Relaxed structures: Pa-3 ZnSe2(100) on Pm-3m BaSnO3(100)

2 cells of ZnSe2(100) on 5 of BaSnO3(100), with [01-1] along [012]; the film is strained by +3.8% and +3.8% in the plane and −3.4% along its normal. The learned potential PET-MAD placed the film on the substrate, for up to three pairs of terminations. DFT then relaxed up to 6 Å on each side of the interface, with the rest of the substrate held and the rest of the film rigid, and the same atoms of each slab alone.

The interface (25 Ba, 75 O, 64 Se, 25 Sn and 32 Zn atoms), relaxed in r2SCAN+rVV10:
221
Lattice="4.1233 8.2465 0 -8.2465 4.1233 0 0 0 57.6" pbc="T T F"
O -2.065 2.06 6.983
O -6.188 6.183 6.983
O -2.065 6.183 6.983
O 2.059 6.183 6.983
O -2.065 10.307 6.983
Ba -8.245 4.122 7.107
Ba -4.122 4.122 7.107
Ba 0.001 4.122 7.107
Ba -4.122 8.245 7.107
Ba 0.001 8.245 7.107
Sn -2.063 2.059 9.021
O 0 2.06 9.043
O -6.184 4.122 9.043
O -2.061 4.122 9.043
Sn -6.186 6.183 9.021
O -4.123 6.183 9.043
Sn -2.063 6.183 9.021
O 0 6.183 9.043
Sn 2.061 6.183 9.021
O -6.184 8.245 9.043
O -2.061 8.245 9.043
O 2.062 8.245 9.043
O -4.123 10.307 9.043
Sn -2.063 10.306 9.021
O 0 10.307 9.043
O -2.063 2.062 11.092
Ba -4.126 4.12 11.121
Ba -0.003 4.12 11.121
O -6.186 6.185 11.092
O -2.063 6.185 11.092
O 2.061 6.185 11.092
Ba -4.126 8.244 11.121
Ba -0.002 8.244 11.121
Ba 4.121 8.244 11.121
O -2.063 10.309 11.092
O -4.123 2.062 13.155
Sn -2.062 2.062 13.155
O 0 2.062 13.155
O -6.185 4.123 13.155
O -2.062 4.123 13.155
O 2.062 4.123 13.155
Sn -6.185 6.185 13.155
O -4.123 6.185 13.155
Sn -2.062 6.185 13.155
O 0 6.185 13.155
Sn 2.062 6.185 13.155
O -2.062 8.247 13.155
O 2.062 8.246 13.155
O -4.123 10.308 13.155
Sn -2.062 10.308 13.155
Ba 0 0 15.217
O -2.062 2.062 15.217
Ba -4.123 4.123 15.217
Ba 0 4.123 15.217
O -6.185 6.185 15.217
O -2.062 6.185 15.217
O 2.062 6.185 15.217
Ba -4.123 8.246 15.217
Ba 0 8.246 15.217
O -2.062 10.308 15.217
O -4.123 2.062 17.279
Sn -2.062 2.062 17.279
O 0 2.062 17.279
O -6.185 4.123 17.279
O -2.062 4.123 17.279
O 2.062 4.123 17.279
Sn -6.185 6.185 17.279
O -4.123 6.185 17.279
Sn -2.062 6.185 17.279
O 0 6.185 17.279
Sn 2.062 6.185 17.279
O -2.062 8.247 17.279
O 2.062 8.246 17.279
O -4.123 10.308 17.279
Sn -2.062 10.308 17.279
Ba 0 0 19.34
O -2.062 2.062 19.34
Ba -4.123 4.123 19.34
Ba 0 4.123 19.34
O -6.185 6.185 19.34
O -2.062 6.185 19.34
O 2.062 6.185 19.34
Ba -4.123 8.246 19.34
Ba 0 8.246 19.34
O -2.062 10.308 19.34
O -6.187 4.127 21.338
Sn -2.06 2.065 21.367
O 0.01 2.087 21.371
O -2.083 4.138 21.389
Sn -6.184 6.174 21.411
O -4.117 6.197 21.441
Sn -2.052 6.191 21.409
O -0.004 6.179 21.351
Sn 2.049 6.182 21.411
O 2.078 8.24 21.373
O -2.069 8.254 21.427
O -4.134 10.297 21.429
Sn -2.063 10.319 21.399
O -0.003 10.292 21.375
O -6.174 8.234 21.451
O -2.027 2.064 23.368
Ba -4.088 4.135 23.445
Ba 4.083 8.244 23.426
Ba 0.012 4.105 23.477
O -6.222 6.014 23.515
O -1.926 6.195 23.511
O 1.9 6.223 23.488
Ba -4.123 8.242 23.506
Ba -0.009 8.271 23.453
O -2.03 10.455 23.457
O -4.114 2.138 25.263
O -2.007 4.073 25.346
O 2.065 4.198 25.334
O 1.967 8.272 25.308
O -4.055 10.346 25.281
Sn -2.059 2.047 25.379
O -0.017 1.952 25.402
O -4.189 6.158 25.387
Sn 2.159 6.227 25.54
O -2.07 8.231 25.478
Sn -2.043 10.263 25.491
Sn -2.099 6.147 25.555
Sn -6.231 6.237 25.564
O -0.098 6.135 26.171
O -6.104 3.956 26.303
Se -3.36 5.403 27.895
Se -6.599 7.301 27.959
Se 0.033 9.714 28.013
Zn -5.451 3.779 28.134
Zn 0.056 6.076 28.127
Se 2.429 6.893 28.093
Zn -4.321 7.511 28.913
Zn -1.831 1.892 29.09
Se -3.933 9.922 29.052
Se 0.714 1.454 29.276
Se -1.678 4.435 29.295
Se -1.016 8.037 29.333
Se -5.024 3.167 30.728
Se 1.318 5.019 31.022
Se 2.07 8.72 31.088
Se -4.28 6.599 31.171
Zn -2.916 4.348 31.648
Zn -6.943 6.533 31.685
Zn -4.712 10.359 31.723
Zn -0.371 8.334 31.758
Se -6.728 3.843 32.274
Se -1.3 2.315 32.383
Se -0.437 5.873 32.367
Se -3.254 8.373 32.366
Se -3.589 4.911 34.031
Se 2.596 6.973 34.031
Se -6.408 7.398 34.031
Se -0.223 9.46 34.031
Zn -1.69 1.367 34.705
Zn -5.82 3.429 34.705
Zn 0.365 5.491 34.705
Zn -3.752 7.552 34.705
Se -1.857 4.016 35.386
Se -7.293 5.657 35.382
Se -1.108 7.719 35.382
Se -3.919 10.201 35.386
Se -4.953 2.989 37.062
Se 1.232 5.051 37.062
Se -4.204 6.689 37.065
Se 1.981 8.75 37.065
Zn -2.729 4.479 37.737
Zn -6.862 6.526 37.741
Zn -0.677 8.588 37.741
Zn -4.791 10.664 37.737
Se -1.256 2.245 38.415
Se -6.685 3.883 38.417
Se -0.5 5.945 38.417
Se -3.318 8.43 38.415
Se -3.589 4.911 40.097
Se 2.596 6.973 40.097
Se -6.408 7.398 40.097
Se -0.223 9.46 40.097
Zn -1.69 1.367 40.772
Zn -5.82 3.429 40.771
Zn 0.365 5.491 40.771
Zn -3.752 7.552 40.772
Se -7.293 5.657 41.448
Se -1.108 7.719 41.448
Se -1.857 4.016 41.452
Se -3.919 10.201 41.452
Se -4.953 2.989 43.128
Se 1.232 5.051 43.128
Se -4.204 6.689 43.131
Se 1.981 8.75 43.131
Zn -2.729 4.479 43.803
Zn -6.862 6.526 43.808
Zn -0.677 8.588 43.808
Zn -4.791 10.664 43.803
Se -1.256 2.245 44.481
Se -6.685 3.883 44.483
Se -0.5 5.945 44.483
Se -3.318 8.43 44.481
Se -3.615 4.897 46.14
Se 2.57 6.958 46.14
Se -6.396 7.418 46.137
Se -0.211 9.479 46.137
Zn -1.703 1.286 46.877
Zn -5.763 3.374 46.88
Zn 0.422 5.436 46.88
Zn -3.764 7.471 46.877
Se -1.832 4.001 47.414
Se -7.287 5.63 47.411
Se -1.103 7.692 47.411
Se -3.893 10.186 47.414
Se -4.988 3.067 49.335
Se 1.197 5.128 49.335
Se -4.204 6.768 49.332
Se 1.981 8.829 49.332
Zn 0.929 2.536 49.621
Zn -2.429 4.859 49.614
Zn -1.133 8.721 49.621
Zn -4.491 11.044 49.614
Se -1.317 2.429 50.608
Se -6.755 4.054 50.609
Se -0.571 6.116 50.609
Se -3.379 8.614 50.608

The strained slab of Pa-3 ZnSe2(100) alone (64 Se and 32 Zn atoms), relaxed in r2SCAN+rVV10:
96
Lattice="4.1233 8.2465 0 -8.2465 4.1233 0 0 0 35.84" pbc="T T F"
Se -3.377 5.122 6.533
Se -6.204 7.396 6.503
Se -0.552 9.883 6.525
Se 2.114 7.079 6.715
Zn 0.735 5.153 7.501
Zn -2.463 1.482 7.554
Zn -5.24 3.933 7.56
Zn -3.996 7.894 7.644
Se -1.717 4.009 7.833
Se -7.083 5.612 7.828
Se -1.398 8.058 7.835
Se -4.189 10.444 7.88
Se -4.842 3.084 9.83
Se -4.175 6.697 9.779
Se 1.891 8.768 9.754
Se 1.291 4.981 9.866
Zn -6.791 6.444 10.328
Zn -0.756 8.661 10.277
Zn -4.753 10.583 10.35
Zn -2.571 4.419 10.407
Se -1.224 2.249 11.043
Se -0.54 5.952 11.018
Se -6.697 3.907 11.057
Se -3.307 8.475 11.09
Se -3.604 4.934 12.737
Se 2.581 6.996 12.737
Se -6.423 7.422 12.737
Se -0.238 9.483 12.737
Zn -1.705 1.391 13.411
Zn -5.835 3.453 13.411
Zn 0.35 5.514 13.411
Zn -3.767 7.576 13.411
Se -1.872 4.04 14.091
Se -7.308 5.681 14.088
Se -1.123 7.743 14.088
Se -3.934 10.225 14.091
Se -4.968 3.013 15.767
Se 1.217 5.074 15.767
Se -4.219 6.712 15.771
Se 1.966 8.774 15.771
Zn -2.744 4.502 16.443
Zn -6.876 6.55 16.447
Zn -0.692 8.611 16.447
Zn -4.806 10.687 16.443
Se -1.271 2.268 17.12
Se -6.7 3.906 17.122
Se -0.515 5.968 17.122
Se -3.333 8.453 17.12
Se -3.604 4.934 18.803
Se 2.581 6.996 18.803
Se -6.423 7.422 18.803
Se -0.238 9.483 18.803
Zn -1.705 1.391 19.477
Zn -5.835 3.453 19.477
Zn 0.35 5.514 19.477
Zn -3.767 7.576 19.477
Se -1.872 4.04 20.157
Se -7.308 5.681 20.154
Se -1.123 7.743 20.154
Se -3.934 10.225 20.157
Se -4.968 3.013 21.833
Se 1.217 5.074 21.833
Se -4.219 6.712 21.837
Se 1.966 8.774 21.837
Zn -2.744 4.502 22.509
Zn -6.876 6.55 22.513
Zn -0.692 8.611 22.513
Zn -4.806 10.687 22.509
Se -1.271 2.268 23.186
Se -6.7 3.906 23.188
Se -0.515 5.968 23.188
Se -3.333 8.453 23.186
Se -3.63 4.92 24.845
Se 2.555 6.982 24.845
Se -6.41 7.441 24.843
Se -0.226 9.503 24.843
Zn -1.718 1.31 25.582
Zn -5.778 3.398 25.585
Zn 0.407 5.459 25.585
Zn -3.779 7.495 25.582
Se -1.847 4.024 26.12
Se -7.302 5.654 26.116
Se -1.118 7.715 26.116
Se -3.908 10.209 26.12
Se -5.003 3.09 28.04
Se 1.182 5.152 28.04
Se -4.218 6.791 28.037
Se 1.967 8.853 28.037
Zn 0.914 2.559 28.326
Zn -2.444 4.882 28.319
Zn -1.148 8.744 28.326
Zn -4.506 11.067 28.319
Se -1.332 2.452 29.313
Se -6.77 4.078 29.315
Se -0.586 6.139 29.315
Se -3.393 8.637 29.313

The interface (25 Ba, 75 O, 64 Se, 25 Sn and 32 Zn atoms), relaxed in r2SCAN+rVV10:
221
Lattice="4.1233 8.2465 0 -8.2465 4.1233 0 0 0 57.6" pbc="T T F"
Sn -2.063 2.06 6.769
O -0.001 2.059 6.75
O -6.182 4.122 6.75
O -2.059 4.122 6.75
Sn -6.187 6.184 6.769
O -4.124 6.182 6.75
Sn -2.063 6.184 6.769
O -0.001 6.182 6.75
Sn 2.06 6.184 6.769
O -6.182 8.245 6.75
O -2.059 8.245 6.75
O 2.064 8.245 6.75
O -4.124 10.306 6.75
Sn -2.063 10.307 6.769
O -0.001 10.306 6.75
Ba -4.125 4.12 8.741
Ba -0.002 4.12 8.741
Ba -4.125 8.243 8.741
Ba -0.002 8.243 8.741
Ba 4.122 8.243 8.741
O -2.062 2.061 8.795
O -6.185 6.184 8.795
O -2.062 6.184 8.795
O 2.062 6.184 8.795
O -2.062 10.307 8.795
O -4.123 2.061 10.851
Sn -2.061 2.06 10.857
O 0.001 2.061 10.851
O -6.183 4.122 10.852
O -2.059 4.122 10.852
Sn -6.184 6.183 10.857
O -4.123 6.184 10.851
Sn -2.061 6.183 10.857
O 0.001 6.184 10.851
Sn 2.062 6.183 10.857
O -6.183 8.245 10.852
O -2.059 8.245 10.852
O 2.064 8.245 10.852
O -4.122 10.308 10.851
Sn -2.061 10.306 10.857
Ba 0 0 12.911
O -2.062 2.062 12.911
Ba -4.123 4.123 12.911
Ba 0 4.123 12.911
O -6.185 6.185 12.911
O -2.062 6.185 12.911
O 2.062 6.185 12.911
Ba -4.123 8.246 12.911
Ba 0 8.246 12.911
O -2.062 10.308 12.911
O -4.123 2.062 14.973
Sn -2.062 2.062 14.973
O 0 2.062 14.973
O -6.185 4.123 14.973
O -2.062 4.123 14.973
O 2.062 4.123 14.973
Sn -6.185 6.185 14.973
O -4.123 6.185 14.973
Sn -2.062 6.185 14.973
O 0 6.185 14.973
Sn 2.062 6.185 14.973
O -2.062 8.247 14.973
O 2.062 8.246 14.973
O -4.123 10.308 14.973
Sn -2.062 10.308 14.973
Ba 0 0 17.035
O -2.062 2.062 17.035
Ba -4.123 4.123 17.035
Ba 0 4.123 17.035
O -6.185 6.185 17.035
O -2.062 6.185 17.035
O 2.062 6.185 17.035
Ba -4.123 8.246 17.035
Ba 0 8.246 17.035
O -2.062 10.308 17.035
O -4.123 2.062 19.096
Sn -2.062 2.062 19.096
O 0 2.062 19.096
O -6.185 4.123 19.096
O -2.062 4.123 19.096
O 2.062 4.123 19.096
Sn -6.185 6.185 19.096
O -4.123 6.185 19.096
Sn -2.062 6.185 19.096
O 0 6.185 19.096
Sn 2.062 6.185 19.096
O -2.062 8.247 19.096
O 2.062 8.246 19.096
O -4.123 10.308 19.096
Sn -2.062 10.308 19.096
Ba -0.019 0.013 21.148
Ba -4.142 8.236 21.15
O -2.123 2.058 21.155
Ba -4.122 4.14 21.15
Ba -0.001 4.125 21.165
O -6.183 6.14 21.157
O -2.075 6.227 21.152
O 2.111 6.193 21.164
Ba 0.004 8.233 21.15
O -2.074 10.319 21.151
O -0.01 2.067 23.131
O -0.017 6.177 23.143
Sn -2.09 2.077 23.222
O -2.106 4.127 23.16
Sn -6.195 6.17 23.234
O -4.136 6.184 23.17
Sn -2.077 6.193 23.223
Sn 2.058 6.186 23.247
O -6.162 8.251 23.165
O 2.041 8.253 23.176
Sn -2.076 10.316 23.193
O -6.194 4.077 23.324
O -2.083 8.298 23.277
O -0.058 10.304 23.333
O -4.091 10.328 23.36
Ba -0.155 0.185 25.217
O -2.003 2.086 25.229
Ba 0.009 4.143 25.206
O -6.198 6.193 25.233
O -2.099 6.195 25.227
Ba 0 8.128 25.237
Ba -4.214 8.157 25.224
Ba -4.003 4.17 25.304
O 1.983 6.199 25.257
O -1.876 10.167 25.697
Se -2.739 10.665 27.261
Se -6.16 8.131 28.005
Se 0.644 9.78 28.027
Se -1.42 4.343 28.212
Zn -4.96 3.34 28.911
Zn -2.842 8.929 29.006
Zn -1.209 1.996 29.133
Se -3.396 5.234 29.158
Zn 1.498 5.997 29.218
Se -6.881 6.261 29.296
Se 3.302 7.565 29.316
Se -0.521 8.092 29.264
Se -4.188 8.53 30.962
Se 0.196 5.172 31.105
Se -1.771 11.172 31.147
Se -2.319 2.348 31.285
Zn 1.409 2.954 31.733
Zn -4.541 11.136 31.71
Zn -2.668 4.96 31.761
Zn -0.313 8.963 31.792
Se -5.136 4.801 32.411
Se -2.552 7.548 32.388
Se -0.516 1.431 32.505
Se 1.143 6.859 32.5
Se -1.542 4.532 34.115
Se -6.108 7.892 34.115
Se 0.077 9.954 34.115
Se -3.604 10.716 34.115
Zn -1.389 1.858 34.79
Zn -5.517 3.924 34.79
Zn 0.668 5.986 34.79
Zn -3.451 8.043 34.79
Se -3.297 5.38 35.47
Se -6.97 6.14 35.467
Se 2.888 7.442 35.47
Se -0.785 8.201 35.467
Se -2.261 2.287 37.146
Se -5.936 3.044 37.15
Se 0.249 5.106 37.15
Se -4.323 8.472 37.146
Zn -2.404 4.96 37.822
Zn -6.533 7.006 37.826
Zn -0.348 9.068 37.826
Zn -4.466 11.145 37.822
Se -0.507 1.438 38.501
Se -5.075 4.798 38.499
Se 1.11 6.86 38.499
Se -2.569 7.623 38.501
Se -1.542 4.532 40.182
Se -6.108 7.892 40.182
Se 0.077 9.954 40.182
Se -3.604 10.716 40.182
Zn -1.389 1.858 40.856
Zn -5.517 3.924 40.856
Zn 0.668 5.986 40.856
Zn -3.451 8.043 40.856
Se -3.297 5.38 41.536
Se -6.97 6.14 41.533
Se 2.888 7.442 41.536
Se -0.785 8.201 41.533
Se -2.261 2.287 43.212
Se -5.936 3.044 43.216
Se 0.249 5.106 43.216
Se -4.323 8.472 43.212
Zn -2.404 4.96 43.888
Zn -6.533 7.006 43.892
Zn -0.348 9.068 43.892
Zn -4.466 11.145 43.888
Se -0.507 1.438 44.567
Se -5.075 4.798 44.565
Se 1.11 6.86 44.565
Se -2.569 7.623 44.567
Se -1.538 4.502 46.224
Se -6.1 7.914 46.222
Se 0.085 9.975 46.222
Se -3.6 10.687 46.224
Zn -1.467 1.871 46.964
Zn -5.574 3.866 46.961
Zn 0.611 5.928 46.961
Zn -3.529 8.056 46.964
Se -3.325 5.391 47.499
Se -6.994 6.128 47.496
Se 2.86 7.453 47.499
Se -0.809 8.189 47.496
Se -2.179 2.306 49.419
Se -5.873 3.092 49.416
Se 0.312 5.154 49.416
Se -4.24 8.491 49.419
Zn -2.28 5.428 49.698
Zn -6.153 6.721 49.705
Zn 0.032 8.782 49.705
Zn -4.342 11.613 49.698
Se -0.328 1.484 50.694
Se -4.892 4.86 50.692
Se 1.293 6.921 50.692
Se -2.389 7.669 50.694
